Relaxed structures: Pnma Ni2Si(101) on Pnma CoB(110)

2 cells of Ni2Si(101) on 3 of CoB(110), with [010] along [001]; the film is strained by +4.9% and +4.3% in the plane and −5.2% along its normal. The learned potential PET-MAD placed the film on the substrate, for up to three pairs of terminations. DFT then relaxed up to 6 Å on each side of the interface, with the rest of the substrate held and the rest of the film rigid, and the same atoms of each slab alone.

The interface (48 B, 48 Co, 48 Ni and 24 Si atoms), relaxed in r2SCAN+rVV10:
168
Lattice="3.88 0 0 0 17.8281 0 0 0 34.56" pbc="T T F"
B 1.393 0.105 6.691
B 1.393 6.048 6.691
B 1.393 11.99 6.691
Co 3.394 5.48 7.016
Co 3.394 11.423 7.016
Co 3.394 17.366 7.016
Co 0.522 1.758 7.44
Co 0.522 7.701 7.44
Co 0.522 13.644 7.44
B 2.452 1.217 7.537
B 2.452 7.16 7.537
B 2.452 13.102 7.537
B 0.485 3.754 7.745
B 0.485 9.697 7.745
B 0.485 15.639 7.745
Co 2.427 3.146 8.192
Co 2.427 9.088 8.192
Co 2.427 15.031 8.192
Co 1.441 5.446 8.606
Co 1.441 11.389 8.606
Co 1.441 17.331 8.606
B 3.383 4.819 8.893
B 3.383 10.762 8.893
B 3.383 16.704 8.893
B 1.478 1.551 9.132
B 1.478 7.494 9.132
B 1.478 13.437 9.132
Co 3.379 0.894 9.531
Co 3.379 6.837 9.531
Co 3.379 12.779 9.531
Co 0.482 3.268 9.85
Co 0.482 9.21 9.85
Co 0.482 15.153 9.85
B 2.423 2.632 10.218
B 2.423 8.575 10.218
B 2.423 14.517 10.218
B 0.468 5.27 10.418
B 0.468 11.213 10.418
B 0.468 17.156 10.418
Co 2.421 4.632 10.81
Co 2.421 10.575 10.81
Co 2.421 16.518 10.81
Co 1.454 1.05 11.158
Co 1.454 6.993 11.158
Co 1.454 12.935 11.158
B 3.393 0.391 11.541
B 3.393 6.333 11.541
B 3.393 12.276 11.541
B 1.453 3.077 11.711
B 1.453 9.02 11.711
B 1.453 14.962 11.711
Co 3.384 2.45 12.087
Co 3.394 8.385 12.079
Co 3.38 14.31 12.112
Co 0.494 4.782 12.482
Co 0.49 10.729 12.504
Co 0.474 16.648 12.452
B 2.421 4.147 12.848
B 2.399 16.007 12.834
B 2.431 10.105 12.876
B 0.476 0.88 13.004
B 0.51 6.807 13.012
B 0.47 12.749 13.066
Co 2.417 0.246 13.356
Co 2.449 6.193 13.416
Co 2.421 12.119 13.451
Co 1.465 8.552 13.739
Co 1.435 2.586 13.771
Co 1.42 14.434 13.816
B 3.37 1.943 14.126
B 3.452 7.909 14.079
B 3.356 13.793 14.212
B 1.463 4.627 14.342
B 1.414 16.507 14.269
B 1.463 10.579 14.417
Co 3.387 3.974 14.697
Co 3.358 15.846 14.655
Co 3.398 9.935 14.771
Co 0.462 0.382 15.011
Co 0.494 6.288 15.062
Co 0.478 12.268 15.179
B 2.399 17.58 15.345
B 2.431 5.668 15.54
B 0.452 2.333 15.633
B 0.544 8.271 15.585
B 2.414 11.642 15.612
B 0.425 14.271 15.704
Co 2.471 7.67 15.8
Co 2.406 1.695 15.974
Co 2.365 13.664 16.143
Co 1.382 16.053 16.226
Co 1.466 3.981 16.302
Co 1.514 9.894 16.471
B 3.353 15.504 16.645
B 3.389 3.505 16.668
B 3.474 9.246 16.739
Ni 3.539 11.183 17.348
Si 2.238 17.821 17.425
Ni 2.186 5.938 17.558
Ni 0.389 1.88 17.67
Si 1.665 12.145 17.823
Ni 0.322 13.931 17.81
Si 2.156 8.116 17.922
Ni 0.235 4.53 18.333
Ni 2.343 15.549 18.286
Si 2.198 3.289 18.456
Ni 0.313 17.201 18.482
Ni 0.242 8.842 18.686
Ni 2.264 1.179 19.314
Ni 2.145 10.335 19.334
Si 0.235 6.522 19.447
Ni 0.219 11.986 19.748
Ni 2.149 13.698 19.721
Si 0.288 15.225 19.725
Ni 2.181 5.195 19.893
Ni 0.281 2.733 20.009
Ni 2.184 7.767 20.159
Ni 2.185 16.651 20.342
Si 0.308 0.481 20.478
Si 0.196 9.778 20.654
Si 2.217 3.18 21.207
Si 2.144 11.984 21.174
Ni 0.243 4.917 21.425
Ni 0.205 13.825 21.481
Ni 2.246 0.845 21.794
Ni 0.235 7.678 21.82
Ni 2.137 9.694 21.817
Ni 0.239 16.548 21.932
Si 2.179 6.288 22.054
Si 2.167 15.165 22.094
Ni 0.203 11.407 22.343
Ni 0.275 2.472 22.417
Ni 2.174 4.254 23.189
Ni 2.174 13.168 23.189
Si 0.232 0.468 23.517
Si 0.232 9.382 23.517
Ni 0.231 5.953 23.682
Ni 2.171 7.997 23.659
Ni 0.231 14.867 23.682
Ni 2.171 16.911 23.659
Ni 2.169 1.767 24.065
Ni 2.169 10.681 24.065
Si 0.233 3.608 24.326
Si 0.233 12.522 24.326
Si 2.171 6.095 24.98
Si 2.171 15.009 24.98
Ni 0.232 7.862 25.298
Ni 0.232 16.776 25.298
Ni 2.171 3.751 25.586
Ni 2.171 12.665 25.586
Ni 0.231 1.751 25.731
Ni 0.231 10.665 25.731
Si 2.173 0.421 26.073
Ni 0.231 5.389 26.073
Si 2.173 9.335 26.073
Ni 0.231 14.303 26.073
Ni 2.174 7.26 26.97
Ni 2.174 16.174 26.97
Ni 2.171 2.228 27.432
Si 0.232 3.472 27.367
Ni 2.171 11.142 27.432
Si 0.232 12.386 27.367
Ni 0.237 0.01 27.465
Ni 0.237 8.925 27.465
Ni 2.172 4.921 27.703
Ni 2.172 13.835 27.703
Si 0.234 6.632 27.961
Si 0.234 15.546 27.961

The strained slab of Pnma Ni2Si(101) alone (48 Ni and 24 Si atoms), relaxed in r2SCAN+rVV10:
72
Lattice="3.88 0 0 0 17.8281 0 0 0 24" pbc="T T F"
Si 2.115 0.018 6.841
Si 2.236 8.928 6.844
Ni 0.293 1.71 7.025
Ni 0.158 10.625 7.028
Si 2.215 3.145 7.23
Ni 0.275 4.356 7.232
Si 2.123 12.062 7.233
Ni 0.185 13.271 7.235
Ni 2.243 6.641 7.263
Ni 2.108 15.56 7.262
Ni 0.303 8.297 7.786
Ni 0.169 17.215 7.786
Si 0.286 6.18 8.575
Si 0.18 15.098 8.575
Ni 2.217 1.324 8.689
Ni 2.114 10.239 8.688
Ni 2.216 4.8 8.916
Ni 2.127 13.719 8.918
Ni 0.27 2.898 9.161
Ni 0.182 11.813 9.162
Ni 2.224 7.699 9.449
Ni 2.125 16.612 9.449
Si 0.263 0.558 9.736
Si 0.19 9.471 9.734
Si 2.2 3.076 10.451
Si 2.135 11.991 10.451
Ni 0.266 4.974 10.608
Ni 0.199 13.889 10.608
Ni 2.199 0.733 11.063
Ni 0.261 7.637 11.103
Ni 2.134 9.648 11.062
Ni 0.205 16.551 11.103
Si 2.199 6.239 11.261
Si 2.145 15.153 11.261
Ni 0.252 2.442 11.599
Ni 0.203 11.356 11.599
Ni 2.172 4.21 12.413
Ni 2.172 13.124 12.413
Si 0.23 0.424 12.74
Si 0.23 9.338 12.74
Ni 0.229 5.909 12.906
Ni 2.17 7.953 12.883
Ni 0.229 14.823 12.906
Ni 2.17 16.867 12.883
Ni 2.167 1.723 13.289
Ni 2.167 10.637 13.289
Si 0.232 3.564 13.55
Si 0.232 12.479 13.55
Si 2.17 6.051 14.203
Si 2.17 14.965 14.203
Ni 0.231 7.818 14.521
Ni 0.231 16.732 14.521
Ni 2.17 3.707 14.809
Ni 2.17 12.621 14.809
Ni 0.229 1.707 14.955
Ni 0.229 10.621 14.955
Si 2.172 0.377 15.296
Ni 0.23 5.345 15.296
Si 2.172 9.291 15.296
Ni 0.23 14.259 15.296
Ni 2.173 7.216 16.194
Ni 2.173 16.13 16.194
Si 0.23 3.428 16.591
Si 0.23 12.343 16.591
Ni 2.17 2.184 16.655
Ni 0.236 8.881 16.689
Ni 2.17 11.098 16.655
Ni 0.236 17.795 16.689
Ni 2.171 4.877 16.926
Ni 2.171 13.791 16.926
Si 0.233 6.588 17.184
Si 0.233 15.502 17.184

The strained slab of Pnma Ni2Si(101) alone (48 Ni and 24 Si atoms), relaxed in r2SCAN+rVV10:
72
Lattice="3.88 0 0 0 17.8281 0 0 0 24" pbc="T T F"
Ni 0.111 7.449 6.897
Ni 0.111 16.363 6.897
Si 2.05 3.601 7.146
Si 2.05 12.515 7.146
Ni 2.051 0.124 7.257
Ni 0.11 2.349 7.331
Ni 2.051 9.038 7.257
Ni 0.11 11.263 7.331
Ni 0.11 4.859 7.54
Ni 0.11 13.774 7.54
Si 2.051 6.476 7.555
Si 2.051 15.39 7.555
Si 0.111 0.247 8.435
Si 0.111 9.161 8.435
Ni 2.05 2.023 8.863
Ni 2.05 10.938 8.863
Ni 2.05 4.814 9.239
Ni 0.113 6.755 9.16
Ni 2.05 13.729 9.239
Ni 0.113 15.669 9.16
Si 0.11 3.434 9.421
Si 0.11 12.348 9.421
Ni 2.051 8.517 9.698
Ni 2.051 17.431 9.698
Ni 0.109 1.379 10.466
Ni 0.109 10.293 10.466
Si 2.05 6.525 10.783
Si 2.05 15.439 10.783
Ni 0.11 5.14 11.005
Ni 0.11 14.054 11.005
Ni 2.049 3.074 11.056
Ni 2.049 11.988 11.056
Ni 0.111 7.862 11.339
Ni 0.111 16.776 11.339
Si 2.049 0.766 11.63
Si 2.049 9.68 11.63
Si 0.11 3.228 12.342
Si 0.11 12.142 12.342
Ni 2.049 5.044 12.633
Ni 2.049 13.958 12.633
Ni 0.108 0.906 12.96
Ni 2.05 7.784 12.983
Ni 0.108 9.82 12.96
Ni 2.05 16.698 12.983
Si 0.111 6.381 13.146
Si 0.111 15.295 13.146
Ni 2.049 2.617 13.503
Ni 2.049 11.531 13.503
Ni 0.114 4.431 14.29
Ni 0.114 13.345 14.29
Si 2.051 0.569 14.591
Si 2.051 9.483 14.591
Ni 0.111 8.063 14.725
Ni 0.111 16.977 14.725
Ni 2.056 6.141 14.81
Ni 2.056 15.055 14.81
Ni 0.109 2.057 15.084
Ni 0.109 10.97 15.084
Si 2.053 3.734 15.537
Si 2.053 12.648 15.537
Si 0.112 6.407 16.38
Ni 2.05 8.025 16.433
Si 0.112 15.321 16.38
Ni 2.05 16.939 16.433
Ni 2.049 1.685 16.64
Ni 2.049 10.599 16.64
Si 0.11 0.431 16.748
Ni 0.112 3.881 16.743
Si 0.11 9.345 16.748
Ni 0.112 12.795 16.743
Ni 2.05 5.444 17.073
Ni 2.05 14.358 17.073

The interface (48 B, 48 Co, 48 Ni and 24 Si atoms), relaxed in r2SCAN+rVV10:
168
Lattice="3.88 0 0 0 17.8281 0 0 0 34.56" pbc="T T F"
Co 1.478 4.021 6.849
Co 1.478 9.964 6.849
Co 1.478 15.906 6.849
B 3.425 3.427 7.016
B 3.425 9.37 7.016
B 3.425 15.312 7.016
B 1.421 0.005 7.197
B 1.421 5.948 7.197
B 1.421 11.891 7.197
Co 3.393 5.376 7.616
Co 3.393 11.319 7.616
Co 3.393 17.261 7.616
Co 0.497 1.722 7.889
Co 0.497 7.665 7.889
Co 0.497 13.608 7.889
B 2.421 1.132 8.118
B 2.421 7.074 8.118
B 2.421 13.017 8.118
B 0.502 3.726 8.49
B 0.502 9.668 8.49
B 0.502 15.611 8.49
Co 2.454 3.071 8.84
Co 2.454 9.014 8.84
Co 2.454 14.957 8.84
Co 1.458 5.479 9.243
Co 1.458 11.422 9.243
Co 1.458 17.365 9.243
B 3.406 4.836 9.58
B 3.406 10.778 9.58
B 3.406 16.721 9.58
B 1.452 1.536 9.725
B 1.452 7.479 9.725
B 1.452 13.422 9.725
Co 3.386 0.907 10.127
Co 3.386 6.85 10.127
Co 3.386 12.792 10.127
Co 0.484 3.249 10.503
Co 0.484 9.192 10.503
Co 0.484 15.135 10.503
B 2.412 2.594 10.88
B 2.412 8.536 10.88
B 2.412 14.479 10.88
B 0.481 5.282 11.061
B 0.481 11.225 11.061
B 0.481 17.167 11.061
Co 2.434 4.636 11.424
Co 2.434 10.579 11.424
Co 2.434 16.521 11.424
Co 1.446 1.025 11.804
Co 1.446 6.968 11.804
Co 1.446 12.91 11.804
B 3.387 0.387 12.183
B 3.391 6.332 12.181
B 3.392 12.287 12.172
B 1.45 9.025 12.346
B 1.451 3.083 12.35
B 1.448 14.966 12.355
Co 3.383 2.436 12.737
Co 3.382 8.383 12.717
Co 3.378 14.329 12.728
Co 0.492 4.758 13.141
Co 0.485 10.719 13.111
Co 0.486 16.647 13.128
B 2.442 4.134 13.509
B 2.428 10.085 13.487
B 2.421 16.012 13.512
B 0.493 6.81 13.645
B 0.48 12.776 13.647
B 0.48 0.846 13.657
Co 2.418 0.207 14.045
Co 2.437 6.162 14.027
Co 2.429 12.142 14.02
Co 1.45 2.594 14.419
Co 1.428 8.54 14.397
Co 1.437 14.459 14.422
B 3.403 7.91 14.736
B 3.392 1.937 14.756
B 3.387 13.849 14.799
B 1.454 4.562 15.014
B 1.429 10.566 14.953
B 1.432 16.458 15.023
Co 3.368 9.953 15.357
Co 3.357 15.839 15.392
Co 3.383 3.943 15.495
Co 0.487 6.202 15.635
Co 0.49 0.323 15.674
Co 0.487 12.282 15.72
B 2.373 11.686 15.984
B 2.397 5.598 16.097
B 2.408 17.52 16.105
B 0.548 2.279 16.174
B 0.44 8.358 16.23
B 0.513 14.285 16.284
Co 2.449 7.521 16.416
Co 2.484 1.686 16.52
Co 2.494 13.622 16.631
Ni 1.35 10.243 17.014
Ni 1.293 16.006 17.136
Si 2.617 3.548 17.739
Si 3.407 11.566 17.762
Ni 0.605 7.285 17.85
Ni 3.212 9.244 17.976
Ni 3.15 17.515 17.967
Ni 0.634 2.171 18.104
Ni 0.72 4.785 18.194
Ni 0.653 13.537 18.222
Si 3.018 15.208 18.327
Si 2.608 6.401 18.504
Si 1.14 0.063 19.154
Si 1.121 9.026 19.291
Ni 2.636 1.85 19.539
Ni 2.616 10.815 19.696
Ni 1.062 15.613 19.672
Ni 2.724 4.566 19.901
Ni 2.65 13.457 19.852
Ni 0.929 6.569 20.037
Si 0.779 3.26 20.15
Si 0.733 12.156 20.152
Ni 2.99 8.316 20.361
Ni 2.989 17.219 20.396
Ni 0.811 1.204 21.181
Ni 0.782 10.166 21.275
Si 2.786 15.203 21.427
Si 2.792 6.324 21.528
Ni 0.811 13.917 21.665
Ni 2.754 2.89 21.776
Ni 0.823 4.916 21.759
Ni 2.761 11.864 21.817
Ni 0.898 16.545 22.037
Ni 0.882 7.712 22.115
Si 2.761 0.56 22.328
Si 2.748 9.485 22.343
Si 0.828 3.051 23.077
Si 0.828 11.965 23.077
Ni 2.767 4.867 23.368
Ni 2.767 13.781 23.368
Ni 0.827 0.728 23.695
Ni 2.769 7.606 23.718
Ni 0.827 9.642 23.695
Ni 2.769 16.52 23.718
Si 0.829 6.204 23.881
Si 0.829 15.117 23.881
Ni 2.767 2.439 24.237
Ni 2.767 11.353 24.237
Ni 0.832 4.254 25.024
Ni 0.832 13.168 25.024
Si 2.769 0.392 25.325
Si 2.769 9.306 25.325
Ni 2.774 5.963 25.545
Ni 0.829 7.886 25.46
Ni 2.774 14.878 25.545
Ni 0.829 16.799 25.46
Ni 0.827 1.879 25.819
Ni 0.827 10.793 25.819
Si 2.771 3.557 26.272
Si 2.771 12.471 26.272
Si 0.83 6.229 27.114
Si 0.83 15.143 27.114
Ni 2.768 7.848 27.167
Ni 2.768 16.762 27.167
Ni 2.767 1.507 27.375
Ni 2.767 10.421 27.375
Si 0.828 0.254 27.483
Ni 0.831 3.703 27.478
Si 0.828 9.168 27.483
Ni 0.831 12.617 27.478
Ni 2.768 5.267 27.808
Ni 2.768 14.181 27.808
